Relaxed point defects in GeCuAsS (Pca21)

Each is one defect in a periodic cell, named by the atoms that it adds and removes. Nearby atoms may have rearranged, and its site needn't be the most stable one. Unless it was free, the lattice is the bulk crystal's, which may come from another functional.

One S vacancy (As16Cu16Ge16S15, charge -2), loosely relaxed in r2SCAN:
63
Lattice="-6.628 -7.6357 6.3442 6.628 -7.6357 6.3442 -6.628 7.6357 6.3442" pbc="T T T"
S 0.507 -2.88 2.494
Ge -0.49 -0.967 3.143
As 2.795 -6.525 5.549
As -3.801 -6.338 5.547
As -3.83 1.4 5.549
S -0.411 -4.738 5.634
S -3.789 -3.244 5.649
As -0.624 -1.11 5.583
Cu -5.96 -3.032 5.819
Ge -3.099 -1.04 6.087
Ge 0.458 -6.723 6.232
Ge -6.114 -6.573 6.26
Ge -6.119 1.107 6.299
Cu 3.864 -4.649 6.514
Cu -2.407 -4.764 6.644
Cu 0.635 -2.891 6.553
Cu -5.981 4.646 6.552
As -2.818 -8.749 8.623
As -2.81 -1.071 8.626
As -6.106 -6.464 8.737
As 0.488 -6.466 8.681
S 0.501 -10.486 8.815
As 3.785 -8.733 8.792
S 3.816 -4.668 8.781
S 0.515 -2.848 8.837
As -6.176 1.072 8.764
S -2.811 -4.752 8.855
S -2.82 2.918 8.887
Ge -6.834 -1.346 9.277
Ge -0.521 -8.575 9.418
Ge -3.833 0.992 9.435
Ge -3.778 -6.687 9.469
Ge 2.796 -6.553 9.475
Ge -0.506 -0.953 9.466
Cu 2.602 -10.652 9.726
Cu -3.984 -10.515 9.701
Cu -0.664 -4.637 9.69
Cu -7.281 2.963 9.688
Cu -7.525 -4.998 9.877
Cu -3.525 -2.894 9.873
As -7.233 -1.12 11.789
As -0.478 -8.671 11.874
As -3.811 -6.532 11.919
As -0.439 -1.103 11.933
S -0.664 -12.409 11.977
S -3.867 -10.479 11.99
S -7.058 -4.726 12.031
S -0.609 -4.705 11.989
S -10.508 -3.164 11.982
S -3.86 -2.854 12.056
Ge -9.653 -1.058 12.434
Ge -6.144 -6.704 12.631
Ge -2.811 -8.632 12.687
Ge -2.801 -0.962 12.659
Cu -2.706 -4.673 12.873
Cu -6.029 -2.826 12.874
Cu -9.088 -4.631 13.011
As -2.682 -8.737 15.134
As -6.087 -6.503 15.081
S -2.779 -4.698 15.139
Ge -3.727 -6.612 15.801
Cu -3.974 -10.526 16.037
Cu -7.288 -4.67 16.019

One As vacancy (As15Cu16Ge16S16, charge -3), loosely relaxed in r2SCAN:
63
Lattice="-6.628 -7.6357 6.3442 6.628 -7.6357 6.3442 -6.628 7.6357 6.3442" pbc="T T T"
S 0.5 -2.965 2.481
Ge -0.159 -0.768 2.915
As 2.825 -6.543 5.55
As -0.531 -1.146 5.452
As -3.812 1.099 5.522
As -3.92 -6.544 5.589
S -0.51 -4.749 5.639
S -3.834 -2.916 5.638
Ge 0.48 -6.653 6.247
Ge -6.155 0.992 6.235
Ge -2.804 -1.024 6.256
Cu -2.651 -4.734 6.517
Cu 4.007 -4.677 6.477
Cu -5.967 -2.976 6.508
Cu 0.633 -2.926 6.529
Cu -2.632 2.935 6.509
Cu -5.979 4.679 6.532
Ge -6.24 -6.561 6.682
As 3.969 -8.796 8.725
As -2.918 -8.624 8.748
As 0.526 -6.53 8.712
As -2.812 -1.119 8.718
As -6.115 1.11 8.712
S 0.531 -10.5 8.813
S 3.857 -4.818 8.77
S -2.691 -4.668 8.817
S -6.098 -2.955 8.809
S 0.588 -2.903 8.822
S -2.792 2.929 8.803
Ge -4.178 -6.408 9.224
Ge -0.558 -8.62 9.404
Ge 2.868 -6.75 9.403
Ge -7.085 -1.025 9.43
Ge -3.766 1.015 9.429
Ge -0.466 -1.024 9.466
Cu -3.982 -10.551 9.672
Cu 2.683 -10.559 9.675
Cu -0.608 -4.694 9.721
Cu -3.961 -2.965 9.691
Cu -7.324 2.934 9.688
Cu -7.479 -4.427 9.821
As -3.833 -6.522 11.799
S -0.514 -12.356 11.936
As -0.519 -8.77 11.875
As -7.154 -1.145 11.896
As -0.468 -1.068 11.897
S -3.849 -10.54 11.982
S -7.113 -4.791 12.008
S -0.536 -4.739 12.002
S -10.453 -2.919 11.987
S -3.846 -2.92 11.985
Ge -2.865 -8.609 12.572
Ge -6.116 -6.737 12.604
Ge -9.499 -0.984 12.638
Ge -2.786 -1.043 12.616
Cu -2.692 -4.729 12.877
Cu -5.964 -2.968 12.877
As -2.784 -8.775 15.042
As -6.129 -6.535 15.06
S -2.825 -4.774 15.17
Ge -3.809 -6.677 15.834
Cu -3.891 -10.632 16.038
Cu -7.286 -4.662 15.997

One Cu vacancy (As16Cu15Ge16S16, charge -1), relaxed in r2SCAN:
63
Lattice="-6.628 -7.6357 6.3442 6.628 -7.6357 6.3442 -6.628 7.6357 6.3442" pbc="T T T"
S 0.531 -2.892 2.473
Ge -0.472 -0.984 3.076
As -3.828 -6.486 5.546
As 2.802 -6.499 5.541
As -0.485 -1.121 5.535
As -3.81 1.134 5.546
S -0.535 -4.737 5.644
S -3.845 -2.862 5.655
Ge -6.179 -6.637 6.237
Ge -2.822 -1.01 6.237
Ge 0.468 -6.639 6.263
Ge -6.152 0.939 6.256
Cu 4.002 -4.68 6.516
Cu -2.665 -4.625 6.527
Cu 0.667 -2.967 6.521
Cu -2.645 2.976 6.516
Cu -5.963 4.649 6.534
As -2.807 -8.761 8.728
As 3.81 -8.769 8.717
As -6.132 -6.49 8.706
As 0.501 -6.504 8.721
As -2.809 -1.133 8.708
As -6.132 1.13 8.719
S 0.514 -10.532 8.815
S -2.809 -4.717 8.825
S 3.838 -4.733 8.81
S -6.142 -2.872 8.774
S 0.517 -2.904 8.811
S -2.795 2.899 8.802
Ge -3.794 -6.632 9.423
Ge 2.839 -6.63 9.43
Ge -7.095 -1.013 9.442
Ge -0.476 -0.995 9.422
Ge -3.794 0.996 9.422
Ge -0.472 -8.631 9.472
Cu -3.97 -10.602 9.712
Cu 2.635 -10.59 9.739
Cu -0.68 -4.672 9.704
Cu -7.28 -4.629 9.697
Cu -4.05 -2.942 9.688
Cu -7.297 2.973 9.697
As -0.429 -8.884 11.923
As -3.794 -6.511 11.882
As -0.503 -1.158 11.882
As -7.141 -1.129 11.9
S -0.529 -12.405 11.98
S -3.828 -10.528 11.998
S -0.512 -4.769 11.991
S -7.141 -4.744 11.988
S -10.466 -2.883 11.984
S -3.848 -2.89 11.983
Ge -2.779 -8.635 12.594
Ge -6.125 -6.641 12.602
Ge -9.469 -0.977 12.613
Ge -2.836 -0.992 12.598
Cu -2.646 -4.661 12.864
Cu -5.969 -2.964 12.877
As -2.808 -8.751 15.064
As -6.123 -6.491 15.056
S -2.797 -4.718 15.156
Ge -3.788 -6.626 15.772
Cu -3.98 -10.598 16.038
Cu -7.306 -4.676 16.065

One Ge vacancy (As16Cu16Ge15S16, charge -4), relaxed in r2SCAN:
63
Lattice="-6.628 -7.6357 6.3442 6.628 -7.6357 6.3442 -6.628 7.6357 6.3442" pbc="T T T"
S 0.512 -2.876 2.451
Ge -0.394 -0.886 3.046
As -0.517 -1.106 5.52
As -3.852 1.106 5.539
As -4.239 -6.608 5.606
As 2.861 -6.551 5.585
S -0.574 -4.758 5.652
S -3.827 -2.938 5.657
Ge 0.496 -6.648 6.225
Ge -6.216 1.071 6.227
Ge -2.843 -1.023 6.271
Cu -6.025 4.905 6.447
Cu -2.77 -4.89 6.465
Cu -5.968 -2.984 6.515
Cu 0.605 -2.944 6.525
Cu -2.64 2.933 6.51
As -6.068 -6.548 8.398
As 3.878 -8.769 8.68
As -2.814 -8.745 8.692
As 0.498 -6.515 8.704
As -2.776 -1.13 8.739
As -6.121 1.122 8.71
S 0.55 -10.52 8.799
S -2.794 -4.793 8.802
S 3.846 -4.765 8.823
S -6.112 -2.922 8.816
S 0.541 -2.889 8.808
S -2.79 2.873 8.8
Ge -0.492 -8.643 9.43
Ge -3.905 -6.655 9.434
Ge 2.845 -6.672 9.41
Ge -7.109 -1.021 9.43
Ge -3.784 0.981 9.467
Cu -7.196 -4.854 9.643
Ge -0.461 -1.014 9.596
Cu -3.98 -10.598 9.679
Cu 2.7 -10.572 9.711
Cu -0.668 -4.661 9.687
Cu -3.972 -2.984 9.677
Cu -7.287 2.974 9.698
As -0.47 -8.766 11.903
As -3.782 -6.549 11.901
As -7.162 -1.129 11.894
S -0.512 -12.283 11.985
S -3.892 -10.56 11.983
S -7.131 -4.784 11.962
S -0.501 -4.605 11.977
S -3.882 -2.962 11.973
S -10.434 -2.892 12.023
As -0.402 -0.729 11.99
Ge -2.708 -1.099 12.527
Ge -2.834 -8.686 12.597
Ge -9.532 -0.879 12.557
Ge -6.117 -6.665 12.654
Cu -2.56 -12.306 12.858
Cu -2.626 -4.694 12.852
Cu -5.981 -2.96 12.868
As -2.825 -8.759 15.067
As -6.122 -6.523 15.108
S -2.783 -4.747 15.146
Ge -3.776 -6.63 15.914
Cu -3.96 -10.614 16.083
Cu -7.301 -4.63 16.11

One Ge vacancy (As16Cu16Ge15S16, charge -3, atomic moments summing to 0.8 μB), relaxed in r2SCAN:
63
Lattice="-6.628 -7.6357 6.3442 6.628 -7.6357 6.3442 -6.628 7.6357 6.3442" pbc="T T T"
S 0.511 -2.872 2.455
Ge -0.399 -0.886 3.053
As -0.508 -1.116 5.526
As -3.823 1.116 5.532
As -4.211 -6.602 5.602
As 2.843 -6.579 5.576
S -0.566 -4.755 5.659
S -3.818 -2.933 5.657
Ge 0.485 -6.654 6.231
Ge -6.17 1.053 6.248
Ge -2.83 -1.018 6.276
Cu -6.034 4.855 6.449
Cu -2.761 -4.877 6.466
Cu 4.013 -4.676 6.504
Cu -5.976 -2.992 6.48
Cu 0.619 -2.952 6.537
Cu -2.643 2.961 6.515
As -6.068 -6.552 8.407
As 3.874 -8.769 8.692
As -2.819 -8.736 8.695
As 0.501 -6.51 8.705
As -2.776 -1.128 8.744
As -6.124 1.129 8.723
S 0.549 -10.526 8.799
S -2.793 -4.787 8.802
S 3.855 -4.756 8.822
S -6.108 -2.922 8.807
S 0.539 -2.883 8.821
S -2.79 2.885 8.807
Ge -0.493 -8.641 9.417
Ge 2.849 -6.665 9.401
Ge -3.904 -6.643 9.433
Ge -7.109 -1.023 9.429
Ge -3.784 0.985 9.458
Cu -7.186 -4.848 9.642
Ge -0.463 -1.009 9.597
Cu -3.987 -10.592 9.679
Cu 2.692 -10.58 9.709
Cu -0.668 -4.662 9.686
Cu -3.969 -2.985 9.676
Cu -7.288 2.984 9.708
As -0.488 -8.755 11.895
As -3.793 -6.546 11.9
As -7.162 -1.135 11.894
S -0.584 -12.25 11.959
S -3.88 -10.562 11.981
S -7.141 -4.776 11.96
S -0.505 -4.648 11.975
S -3.873 -2.966 11.972
S -10.452 -2.882 12.02
As -0.394 -0.741 12.001
Ge -2.708 -1.108 12.54
Ge -2.842 -8.674 12.613
Ge -6.129 -6.656 12.642
Ge -9.529 -0.883 12.561
Cu -2.629 -4.699 12.851
Cu -5.972 -2.965 12.863
As -2.83 -8.752 15.078
As -6.105 -6.531 15.099
S -2.775 -4.739 15.146
Ge -3.762 -6.619 15.915
Cu -3.959 -10.618 16.079
Cu -7.279 -4.663 16.091

One interstitial S atom (As16Cu16Ge16S17, charge -2), loosely relaxed in r2SCAN:
65
Lattice="-6.628 -7.6357 6.3442 6.628 -7.6357 6.3442 -6.628 7.6357 6.3442" pbc="T T T"
S 0.487 -3.089 2.604
Ge -0.454 -1.146 3.192
As -4.04 -6.479 5.542
As 2.895 -6.477 5.561
S -3.74 -2.889 5.631
As -0.548 -1.112 5.637
As -3.923 1.183 5.574
S -0.58 -4.794 5.727
Ge -6.365 1.082 6.148
Ge 0.539 -6.636 6.306
Ge -2.885 -0.912 6.278
Cu 3.877 -4.496 6.464
Cu -2.639 2.974 6.478
Cu -2.745 -4.761 6.566
Cu 0.544 -2.982 6.59
Cu -5.715 -3.114 6.677
Cu -5.849 4.709 6.694
S -6.576 -5.758 7.829
As -5.437 -7.555 8.269
As -2.625 -8.789 8.746
As 3.853 -8.708 8.721
As -2.819 -1.099 8.729
As -6.104 1.154 8.664
As 0.512 -6.529 8.778
S -2.782 -4.74 8.843
S 3.699 -4.651 8.778
S 0.532 -2.888 8.849
S -2.833 2.915 8.756
S -6.087 -2.84 8.9
Ge -7.076 -0.913 9.438
Ge -0.341 -8.71 9.497
Ge 2.846 -6.601 9.474
Ge -0.498 -1.026 9.514
Ge -3.801 1.019 9.452
Ge -3.596 -6.691 9.586
Cu 2.723 -10.564 9.698
Cu -3.963 -10.548 9.665
Cu -7.453 -4.556 9.653
Cu -0.662 -4.648 9.747
Cu -3.939 -2.945 9.722
Cu -7.332 2.804 9.806
S -0.81 -11.544 11.708
Ge -0.05 -13.865 11.86
S -7.153 -4.774 11.893
As -7.142 -1.07 11.887
S -4.036 -10.411 11.968
As -0.459 -8.939 11.965
As -3.738 -6.495 12.017
S -0.519 -4.48 12.018
S -3.869 -2.879 12
S -10.416 -2.827 12.039
As -0.455 -1.171 11.956
Ge -2.808 -8.662 12.622
Ge -6.116 -6.639 12.608
Ge -2.771 -1.02 12.59
Ge -9.48 -0.864 12.624
Cu -6.014 -2.942 12.765
Cu -2.628 -4.604 12.908
S -5.958 -2.887 15.032
As -2.792 -8.726 15.086
As -6.132 -6.513 15.08
S -2.766 -4.732 15.183
Ge -3.781 -6.612 15.826
Cu -7.308 -4.548 15.803
Cu -3.992 -10.515 16.112

One interstitial As atom (As17Cu16Ge16S16, charge +1), loosely relaxed in r2SCAN:
65
Lattice="-6.628 -7.6357 6.3442 6.628 -7.6357 6.3442 -6.628 7.6357 6.3442" pbc="T T T"
S 0.52 -2.923 2.516
Ge -0.449 -1.023 3.086
As -3.832 -6.472 5.542
As -0.503 -1.151 5.542
As 2.806 -6.492 5.565
S -3.812 -2.91 5.596
As -3.813 1.144 5.558
S -0.507 -4.729 5.706
Ge -2.833 -0.993 6.247
Ge 0.485 -6.653 6.283
Ge -6.152 -6.636 6.267
Ge -6.149 1.048 6.287
Cu -6.059 -3.082 6.39
Cu -2.644 -4.66 6.523
Cu 0.696 -2.956 6.535
Cu 3.949 -4.655 6.554
Cu -2.662 2.975 6.572
Cu -5.951 4.65 6.572
As -5.528 -1.627 8.241
S -5.826 -3.79 8.629
As 3.846 -8.778 8.697
As -2.829 -8.738 8.722
As -6.113 -6.562 8.724
As 0.536 -6.516 8.729
As -2.723 -1.057 8.727
As -6.138 1.53 8.725
S 0.528 -10.515 8.77
S -2.629 -4.766 8.803
S 3.79 -4.733 8.826
S 0.59 -2.878 8.804
S -2.789 2.948 8.836
Ge -0.48 -8.63 9.402
Ge 2.853 -6.673 9.441
Ge -3.755 -6.6 9.431
Ge -3.817 1.069 9.45
Ge -0.393 -0.989 9.467
Ge -7.233 -0.54 9.479
Cu -3.869 -2.966 9.619
Cu -3.974 -10.563 9.721
Cu 2.642 -10.587 9.669
Cu -0.55 -4.647 9.711
Cu -7.442 -4.834 9.801
Cu -7.474 3.152 9.835
S -0.618 -12.434 11.911
As -0.535 -8.735 11.879
As -3.824 -6.477 11.888
S -3.835 -2.876 11.939
As -7.154 -1.114 11.856
As -0.464 -1.139 11.916
S -3.831 -10.519 11.998
S -7.179 -4.74 12.026
S -0.528 -4.704 11.972
S -10.461 -2.89 12.025
Ge -2.864 -8.608 12.614
Ge -6.16 -6.656 12.584
Ge -9.481 -0.967 12.609
Ge -2.816 -0.981 12.584
Cu -2.647 -4.641 12.842
Cu -5.946 -2.966 12.822
As -6.148 -6.476 15.034
As -2.847 -8.731 15.078
S -2.825 -4.731 15.131
Ge -3.85 -6.609 15.772
Cu -7.288 -4.636 15.991
Cu -3.972 -10.603 16.115

One interstitial As atom (As17Cu16Ge16S16, charge +3), relaxed in r2SCAN:
65
Lattice="-6.628 -7.6357 6.3442 6.628 -7.6357 6.3442 -6.628 7.6357 6.3442" pbc="T T T"
S 0.517 -2.889 2.477
Ge -0.48 -1.001 3.086
Cu 2.62 -3.043 3.355
As 2.818 -6.516 5.543
S -3.81 -2.858 5.542
As -0.499 -1.15 5.529
As -3.824 1.145 5.528
S -0.504 -4.753 5.629
Ge -6.216 -6.683 6.213
Ge 0.493 -6.666 6.269
Ge -2.807 -0.931 6.263
Ge -6.153 1.022 6.256
Cu -6.076 -2.892 6.399
Cu -2.579 -4.836 6.468
Cu 3.966 -4.677 6.53
Cu 0.67 -2.978 6.504
Cu -2.64 2.96 6.52
Cu -5.92 4.685 6.558
As -4.601 -4.305 7.591
As -2.802 -8.879 8.703
As 3.83 -8.783 8.686
As -6.075 -6.464 8.668
As 0.529 -6.515 8.712
As -2.828 -1.162 8.701
As -6.127 1.225 8.705
S 0.524 -10.535 8.777
S 3.836 -4.76 8.803
S 0.561 -2.851 8.772
S -6.27 -2.762 8.827
S -2.807 2.856 8.793
S -2.527 -4.88 8.925
Ge -0.473 -8.637 9.393
Ge 2.854 -6.669 9.419
Ge -0.484 -0.985 9.413
Ge -3.813 0.97 9.436
Ge -3.747 -6.785 9.476
Ge -7.203 -0.796 9.472
Cu 2.644 -10.638 9.594
Cu -4.046 -3.062 9.616
Cu -7.306 -4.673 9.692
Cu -7.329 3.016 9.716
Cu -0.395 -4.617 9.799
As -0.561 -8.689 11.842
As -10.502 1.033 11.82
S -0.576 -12.383 11.936
As -3.82 -6.525 11.915
S -3.871 -2.933 11.923
As -0.518 -1.179 11.863
As -7.143 -1.128 11.884
S -3.849 -10.568 11.97
S -7.167 -4.746 11.963
S -0.51 -4.695 12.031
S -10.464 -2.934 11.976
Ge -2.875 -8.666 12.605
Ge -6.172 -6.644 12.582
Ge -9.466 -1.05 12.6
Ge -2.856 -1.031 12.56
Cu -2.651 -4.667 12.841
Cu -5.967 -2.986 12.838
As -6.178 -6.472 15.037
As -2.85 -8.782 15.06
S -2.783 -4.758 15.121
Ge -3.837 -6.642 15.699
Cu -3.981 -10.645 16.045
Cu -7.331 -4.622 16.01

One interstitial As atom (As17Cu16Ge16S16, charge -1), loosely relaxed in r2SCAN:
65
Lattice="-6.628 -7.6357 6.3442 6.628 -7.6357 6.3442 -6.628 7.6357 6.3442" pbc="T T T"
S 0.55 -2.889 2.51
Ge -0.421 -0.984 3.088
As -3.845 -6.453 5.526
As 2.773 -6.493 5.532
S -3.768 -2.899 5.576
As -0.496 -1.124 5.556
As -3.835 1.12 5.565
S -0.513 -4.708 5.715
Ge -6.169 -6.639 6.248
Ge 0.466 -6.653 6.268
Ge -2.82 -0.986 6.295
Cu -5.908 -3.166 6.387
Ge -6.161 0.981 6.352
Cu -2.651 -4.667 6.532
Cu 3.936 -4.687 6.548
Cu 0.708 -2.935 6.537
Cu -2.688 2.953 6.562
Cu -5.984 4.636 6.563
As -5.58 -1.519 8.248
As 3.876 -8.751 8.682
As -2.827 -8.749 8.695
As -6.101 -6.509 8.712
As 0.542 -6.536 8.706
S -5.842 -3.729 8.68
S 0.506 -10.51 8.761
S -2.596 -4.794 8.809
S 3.799 -4.745 8.816
S 0.624 -2.929 8.817
As -2.748 -1.127 8.77
As -6.173 1.605 8.763
S -2.807 2.902 8.835
Ge -0.516 -8.618 9.421
Ge 2.846 -6.676 9.437
Ge -3.746 -6.615 9.409
Ge -0.375 -1.008 9.405
Ge -3.881 1.012 9.431
Ge -7.247 -0.493 9.475
Cu 2.626 -10.53 9.644
Cu -3.936 -10.572 9.722
Cu -0.508 -4.692 9.728
Cu -3.873 -3.083 9.696
Cu -7.461 -4.832 9.807
Cu -7.481 3.25 9.851
As -7.184 -1.109 11.835
S -0.618 -12.435 11.912
As -0.486 -8.801 11.901
As -3.823 -6.483 11.871
As -0.458 -1.144 11.879
S -3.818 -10.52 12.003
S -0.522 -4.753 11.979
S -7.197 -4.739 12.033
S -10.49 -2.918 12.003
S -3.842 -2.886 11.958
Ge -2.826 -8.607 12.613
Ge -6.15 -6.632 12.6
Ge -9.522 -0.978 12.585
Ge -2.811 -0.975 12.56
Cu -2.649 -4.649 12.846
Cu -5.965 -2.951 12.808
As -6.126 -6.465 15.048
As -2.862 -8.684 15.088
S -2.81 -4.684 15.13
Ge -3.854 -6.558 15.772
Cu -7.3 -4.647 15.986
Cu -3.936 -10.583 16.095

One interstitial As atom (As17Cu16Ge16S16, charge -3), loosely relaxed in r2SCAN:
65
Lattice="-6.628 -7.6357 6.3442 6.628 -7.6357 6.3442 -6.628 7.6357 6.3442" pbc="T T T"
Ge -0.47 -1.077 3.129
As -0.909 -6.34 5.33
S -0.976 -3.676 5.399
As 3.047 -6.598 5.553
As -3.815 -6.536 5.595
As -0.517 -1.284 5.603
As -3.81 1.089 5.603
S -4.067 -2.826 5.65
Ge -6.175 -6.723 6.256
Ge -2.875 -1.041 6.264
Ge -6.14 0.93 6.304
Cu -2.704 2.949 6.541
Cu -6.041 4.6 6.511
Ge 1.02 -5.651 6.555
Cu -2.717 -4.577 6.57
Cu 0.911 -3.277 6.638
Cu -6.135 -2.916 6.553
As -2.815 -8.814 8.694
As 3.833 -8.811 8.728
As -6.169 -6.574 8.733
As -2.81 -1.169 8.723
As 0.593 -6.557 8.753
S -2.777 -4.781 8.825
S 3.894 -4.747 8.829
S -6.08 -2.949 8.798
As -6.156 1.073 8.784
S -2.813 2.855 8.828
S -6.063 4.7 8.772
S 0.486 -10.627 8.863
S 0.51 -2.973 8.858
Ge -0.466 -8.675 9.392
Ge -3.815 -6.688 9.43
Ge -0.471 -1.028 9.416
Ge 2.883 -6.656 9.488
Ge -7.137 -1.105 9.498
Ge -3.791 0.942 9.486
Cu -3.966 -10.627 9.714
Cu 2.611 -10.583 9.716
Cu -7.249 -4.694 9.74
Cu -3.962 -3.011 9.7
Cu -7.38 2.941 9.691
Cu -0.646 -4.783 9.753
As -0.598 -8.75 11.863
As -3.993 -6.526 11.88
As -7.138 -1.16 11.93
As -0.541 -1.213 11.877
S -0.441 -12.399 11.959
S -3.73 -10.563 11.98
S -0.588 -4.826 12.039
S -7.218 -4.484 12.013
S -10.578 -2.975 11.975
S -3.89 -2.985 11.982
Ge -6.427 -6.548 12.503
Ge -2.9 -8.577 12.598
Ge -9.485 -1.121 12.574
Ge -2.837 -1.118 12.616
Cu -2.474 -12.337 12.932
Cu -2.735 -4.785 12.854
Cu -5.923 -2.918 12.969
As -6.137 -6.546 15.013
As -2.835 -8.773 15.055
S -2.882 -4.759 15.13
Ge -3.836 -6.663 15.814
Cu -3.976 -10.627 16.025
Cu -7.33 -4.775 16.04

One interstitial As atom (As17Cu16Ge16S16, charge +2, atomic moments summing to 0.7 μB), loosely relaxed in r2SCAN:
65
Lattice="-6.628 -7.6357 6.3442 6.628 -7.6357 6.3442 -6.628 7.6357 6.3442" pbc="T T T"
S 0.513 -2.872 2.475
Ge -0.471 -0.97 3.079
Cu 2.608 -3.047 3.361
As 2.807 -6.536 5.542
As -0.514 -1.151 5.523
As -3.816 1.127 5.529
S -0.46 -4.739 5.61
S -3.822 -2.904 5.553
Ge -6.172 -6.64 6.229
Ge 0.486 -6.667 6.27
Ge -2.819 -0.961 6.269
Ge -6.153 1.025 6.261
Cu -6.129 -2.894 6.447
Cu -2.515 -4.816 6.489
Cu 3.948 -4.698 6.525
Cu 0.683 -2.958 6.503
Cu -2.614 2.924 6.529
Cu -5.918 4.693 6.554
As -4.535 -4.239 7.591
As -2.811 -8.903 8.7
As 3.839 -8.794 8.698
As 0.54 -6.516 8.714
As -6.075 -6.439 8.68
As -2.819 -1.157 8.711
As -6.135 1.226 8.708
S 0.515 -10.531 8.777
S 3.84 -4.766 8.8
S 0.555 -2.853 8.77
S -6.312 -2.717 8.837
S -2.824 2.858 8.799
S -2.475 -4.964 8.895
Ge -0.485 -8.633 9.39
Ge -3.75 -6.8 9.449
Ge 2.862 -6.678 9.412
Ge -0.482 -0.985 9.422
Ge -3.82 0.965 9.433
Ge -7.254 -0.788 9.463
Cu 2.634 -10.65 9.589
Cu -4.017 -3.023 9.61
Cu -7.312 -4.637 9.695
Cu -7.337 3.025 9.7
Cu -0.386 -4.622 9.804
As -0.556 -8.688 11.841
As -10.461 1.04 11.819
S -0.593 -12.385 11.934
As -3.831 -6.534 11.89
S -3.857 -2.932 11.922
As -7.159 -1.124 11.88
As -0.495 -1.145 11.875
S -3.839 -10.565 11.977
S -7.148 -4.737 11.96
S -0.515 -4.693 12.036
S -10.459 -2.982 11.976
Ge -2.874 -8.657 12.602
Ge -6.181 -6.649 12.581
Ge -9.489 -1.075 12.589
Ge -2.841 -1.034 12.57
Cu -2.666 -4.685 12.834
Cu -5.958 -2.97 12.836
As -6.199 -6.472 15.035
As -2.897 -8.771 15.054
S -2.796 -4.771 15.119
Ge -3.865 -6.649 15.707
Cu -3.984 -10.659 16.043
Cu -7.337 -4.622 16.007

One interstitial As atom (As17Cu16Ge16S16, charge -2, atomic moments summing to 0.7 μB), relaxed in r2SCAN:
65
Lattice="-6.628 -7.6357 6.3442 6.628 -7.6357 6.3442 -6.628 7.6357 6.3442" pbc="T T T"
Ge -0.477 -1.073 3.136
As -0.942 -6.294 5.344
S -0.983 -3.696 5.363
As 3.024 -6.598 5.549
As -3.873 -6.576 5.578
As -0.503 -1.24 5.607
As -3.795 1.09 5.602
S -4.055 -2.841 5.659
Ge -6.209 -6.712 6.274
Ge -2.867 -1.048 6.27
Ge -6.149 0.951 6.273
Cu -2.746 -4.638 6.507
Cu -2.689 2.953 6.545
Cu -6.023 4.602 6.527
Ge 1.014 -5.633 6.577
Cu 0.887 -3.258 6.619
Cu -6.126 -2.919 6.557
As -2.817 -8.804 8.701
As 3.828 -8.811 8.738
As -6.171 -6.566 8.746
As -2.81 -1.168 8.726
As -6.12 1.024 8.738
As 0.564 -6.553 8.775
S -2.783 -4.787 8.807
S 3.868 -4.774 8.837
S -6.09 -2.959 8.804
S 0.505 -2.967 8.846
S -2.808 2.856 8.824
S -6.071 4.692 8.784
S 0.506 -10.612 8.866
Ge -0.471 -8.68 9.408
Ge -3.817 -6.682 9.433
Ge -0.468 -1.022 9.412
Ge 2.858 -6.674 9.495
Ge -7.146 -1.12 9.49
Ge -3.772 0.943 9.482
Cu -3.967 -10.631 9.705
Cu 2.639 -10.611 9.72
Cu -7.279 -4.687 9.745
Cu -3.967 -3.012 9.693
Cu -7.287 2.885 9.688
Cu -0.66 -4.762 9.761
As -0.6 -8.751 11.879
As -3.963 -6.505 11.884
As -7.133 -1.15 11.926
As -0.527 -1.211 11.873
S -0.456 -12.394 11.959
S -3.736 -10.563 11.977
S -0.586 -4.802 12.041
S -7.204 -4.504 12.02
S -10.569 -2.979 11.976
S -3.88 -2.968 11.981
Ge -6.382 -6.543 12.52
Ge -2.907 -8.578 12.601
Ge -9.482 -1.127 12.569
Ge -2.828 -1.106 12.616
Cu -2.496 -12.333 12.928
Cu -2.726 -4.75 12.87
Cu -5.92 -2.917 12.968
As -6.139 -6.527 15.022
As -2.845 -8.783 15.053
S -2.849 -4.773 15.14
Ge -3.832 -6.666 15.8
Cu -3.983 -10.637 16.027
Cu -7.328 -4.743 16.043

One interstitial Cu atom (As16Cu17Ge16S16, charge +1), loosely relaxed in r2SCAN:
65
Lattice="-6.628 -7.6357 6.3442 6.628 -7.6357 6.3442 -6.628 7.6357 6.3442" pbc="T T T"
S 0.53 -2.892 2.467
Ge -0.47 -1 3.09
As 2.797 -6.561 5.523
As -3.781 -6.517 5.541
As -0.478 -1.134 5.543
As -3.806 1.119 5.531
S -0.502 -4.751 5.627
S -3.739 -2.921 5.614
Ge -6.114 -6.712 6.233
Ge -6.14 1.002 6.242
Ge 0.474 -6.656 6.251
Ge -2.802 -0.991 6.254
Cu -2.6 -4.702 6.538
Cu 3.828 -4.697 6.489
Cu 0.665 -2.983 6.519
Cu -5.801 -2.798 6.46
Cu -5.942 4.654 6.541
Cu -2.684 2.948 6.558
Cu -7.381 -4.171 7.724
As -2.805 -8.777 8.709
As 3.833 -8.793 8.706
As -6.104 -6.511 8.708
As 0.509 -6.489 8.703
As -2.784 -1.133 8.707
As -6.117 1.169 8.698
S 0.543 -10.516 8.813
S -2.765 -4.752 8.807
S 3.799 -4.716 8.838
S 0.521 -2.908 8.796
S -6.004 -2.791 8.814
S -2.809 2.898 8.828
Ge -0.471 -8.616 9.407
Ge 2.834 -6.687 9.419
Ge -3.763 -6.645 9.436
Ge -0.457 -1.004 9.421
Ge -7.11 -0.934 9.431
Ge -3.789 0.982 9.414
Cu -3.99 -10.596 9.69
Cu 2.656 -10.622 9.687
Cu -0.656 -4.662 9.709
Cu -3.871 -2.99 9.737
Cu -7.291 2.985 9.696
Cu -7.4 -4.913 9.962
S -0.495 -12.439 11.924
As -0.501 -8.746 11.857
As -3.792 -6.507 11.891
As -0.491 -1.183 11.869
As -7.119 -1.145 11.881
S -3.856 -10.52 11.963
S -0.503 -4.733 11.982
S -10.457 -2.912 11.996
S -3.805 -2.932 12.001
S -7.144 -4.742 12.122
Ge -2.827 -8.64 12.598
Ge -6.114 -6.666 12.629
Ge -9.448 -1.012 12.598
Ge -2.815 -1.022 12.595
Cu -2.606 -4.696 12.884
Cu -5.911 -2.938 12.881
As -2.804 -8.786 15.058
As -6.098 -6.514 15.077
S -2.778 -4.749 15.158
Ge -3.767 -6.651 15.776
Cu -7.302 -4.644 15.952
Cu -4.025 -10.564 16.076
